Relaxed surfaces of BaHgSe2 (Pca21)

Miller indices refer to the conventional cell with roughly a = 8.1 Å, b = 7.9 Å, c = 7.8 Å. A slab's termination, or an adsorbate's site, needn't be the most stable one. Unless it was free, the lattice is the bulk crystal's, which may come from another functional.

A (010) slab (8 Ba, 8 Hg and 16 Se atoms), relaxed in r2SCAN:
32
Lattice="7.933 0 0 0 8.1683 0 0 0 30.7748" pbc="T T F"
Se 5.077 1.186 7.956
Se 1.11 2.899 7.956
Hg 7.674 4.384 9.299
Hg 3.708 7.868 9.299
Ba 7.723 0.403 9.568
Ba 3.757 3.681 9.568
Se 6.106 5.8 10.616
Se 2.14 6.452 10.616
Se 6.297 1.784 12.118
Se 2.331 2.301 12.118
Ba 0.012 4.504 13.158
Ba 3.978 7.749 13.158
Hg 7.859 0.507 13.575
Hg 3.892 3.577 13.575
Se 5.191 5.198 14.907
Se 1.225 7.054 14.907
Se 5.191 1.114 15.868
Se 1.225 2.97 15.868
Hg 7.859 4.591 17.199
Hg 3.892 7.662 17.199
Ba 0.012 0.42 17.617
Ba 3.978 3.665 17.617
Se 6.297 5.868 18.657
Se 2.331 6.385 18.657
Se 6.106 1.716 20.158
Se 2.14 2.368 20.158
Ba 7.723 4.487 21.207
Ba 3.757 7.765 21.207
Hg 7.674 0.3 21.476
Hg 3.708 3.784 21.476
Se 5.077 5.27 22.819
Se 1.11 6.983 22.819

A (010) slab (8 Ba, 8 Hg and 16 Se atoms), relaxed in r2SCAN with the first 12 atoms held:
32
Lattice="7.933 0 0 0 8.1683 0 0 0 30.4082" pbc="T T F"
Hg 7.758 4.609 13.048
Hg 3.792 7.644 13.048
Ba 7.888 0.397 13.415
Ba 3.921 3.687 13.415
Se 6.195 5.894 14.507
Se 2.228 6.358 14.507
Se 6.195 1.81 15.901
Se 2.228 2.274 15.901
Ba 7.888 4.481 16.994
Ba 3.921 7.771 16.994
Hg 7.758 0.525 17.361
Hg 3.792 3.559 17.361
Se 6.122 1.751 7.89
Se 2.156 2.333 7.89
Ba 7.814 4.236 9.13
Ba 3.848 8.017 9.13
Hg 7.749 0.465 9.223
Hg 3.782 3.619 9.223
Se 5.054 5.26 10.583
Se 1.088 6.992 10.583
Se 5.108 1.12 11.772
Se 1.141 2.964 11.772
Se 5.108 5.204 18.636
Se 1.141 7.048 18.636
Se 5.054 1.176 19.825
Se 1.088 2.908 19.825
Hg 7.749 4.549 21.185
Hg 3.782 7.703 21.185
Ba 7.814 0.152 21.279
Ba 3.848 3.933 21.279
Se 6.122 5.835 22.518
Se 2.156 6.417 22.518

A (100) slab (8 Ba, 8 Hg and 16 Se atoms), relaxed in r2SCAN with the first 14 atoms held:
32
Lattice="7.933 0 0 0 8.0013 0 0 0 31.6727" pbc="T T F"
Se 5.095 4.515 12.7
Hg 7.758 2.157 13.27
Ba 7.888 6.212 13.397
Ba 3.921 1.789 14.192
Hg 3.792 5.845 14.319
Se 1.129 3.487 14.888
Se 2.228 7.304 15.604
Se 6.195 7.304 16.068
Se 5.095 3.487 16.785
Hg 7.758 5.845 17.354
Ba 7.888 1.789 17.481
Ba 3.921 6.212 18.276
Hg 3.792 2.157 18.403
Se 1.129 4.515 18.972
Se 6.084 7.33 8.034
Se 5.022 3.512 8.606
Hg 7.505 5.827 9.321
Ba 7.602 1.776 9.41
Hg 3.739 2.085 10.124
Ba 3.887 6.095 10.134
Se 1.061 4.463 10.739
Se 2.171 0.631 11.414
Se 6.162 0.674 12.058
Se 2.195 0.674 19.615
Se 6.137 0.631 20.259
Se 5.028 4.463 20.934
Hg 7.706 2.085 21.549
Ba 7.854 6.095 21.539
Ba 3.635 1.776 22.263
Hg 3.538 5.827 22.351
Se 1.055 3.512 23.066
Se 2.118 7.33 23.639

A (001) slab (8 Ba, 8 Hg and 16 Se atoms), relaxed in r2SCAN with the first 12 atoms held:
32
Lattice="8.0013 0 0 0 8.1683 0 0 0 30.5661" pbc="T T F"
Hg 5.845 3.559 13.43
Hg 2.157 7.644 13.43
Ba 1.789 3.687 13.559
Ba 6.212 7.771 13.559
Se 3.487 1.094 14.733
Se 4.515 5.178 14.733
Se 7.304 1.81 15.833
Se 0.697 5.894 15.833
Hg 5.845 0.525 17.396
Hg 2.157 4.609 17.396
Ba 1.789 0.397 17.526
Ba 6.212 4.481 17.526
Se 7.465 1.464 8.016
Se 0.536 5.549 8.016
Hg 1.883 4.056 9.404
Hg 6.119 8.14 9.404
Ba 6.089 3.976 9.464
Ba 1.912 8.06 9.464
Se 3.341 2.603 10.771
Se 4.66 6.688 10.771
Se 7.319 2.258 11.95
Se 0.682 6.342 11.95
Se 3.487 3.012 18.735
Se 4.515 7.096 18.735
Se 7.366 2.532 20.108
Se 0.635 6.616 20.108
Hg 5.83 3.947 21.445
Ba 2.033 3.952 21.427
Hg 2.171 8.031 21.445
Ba 5.968 8.036 21.427
Se 3.481 1.425 22.785
Se 4.52 5.51 22.785

A (210) slab (12 Ba, 12 Hg and 24 Se atoms), relaxed in r2SCAN with the first 20 atoms held:
48
Lattice="7.933 0 0 0 17.9668 0 0 0 26.9338" pbc="T T F"
Hg 3.792 3.539 11.277
Se 6.195 9.185 11.538
Se 2.228 1.655 11.758
Hg 7.758 7.301 12.019
Se 6.195 1.444 12.172
Ba 7.888 16.554 12.3
Se 1.129 13.448 12.389
Se 1.129 5.38 12.856
Ba 3.921 7.209 13.007
Hg 3.792 15.807 12.954
Ba 7.888 10.758 13.927
Hg 7.758 2.159 13.98
Se 5.095 12.586 14.078
Se 5.095 4.518 14.545
Ba 3.921 1.413 14.634
Se 2.228 16.523 14.762
Hg 3.792 10.666 14.915
Se 6.195 16.312 15.175
Se 2.228 8.781 15.396
Hg 7.758 14.428 15.657
Se 6.136 1.734 8.042
Se 0.465 6.262 8.425
Se 6.22 12.159 8.594
Hg 7.707 17.92 8.606
Ba 7.85 9.371 8.876
Se 1.282 16.138 9.306
Ba 3.955 17.884 9.611
Hg 2.587 6.765 9.654
Ba 7.698 3.656 10.193
Se 4.863 5.564 10.321
Hg 7.662 12.986 10.397
Se 2.328 9.246 10.911
Ba 3.996 12.072 11.032
Se 5.155 15.246 10.973
Ba 0.03 5.895 15.902
Se 1.188 2.721 15.961
Se 6.294 8.721 16.023
Hg 3.695 4.981 16.537
Se 0.897 12.403 16.613
Ba 3.732 14.311 16.741
Ba 7.922 0.083 17.323
Hg 6.554 11.202 17.28
Se 5.248 1.829 17.628
Ba 3.883 8.596 18.058
Hg 3.74 0.047 18.328
Se 2.254 5.808 18.339
Se 4.431 11.704 18.509
Se 2.169 16.232 18.892
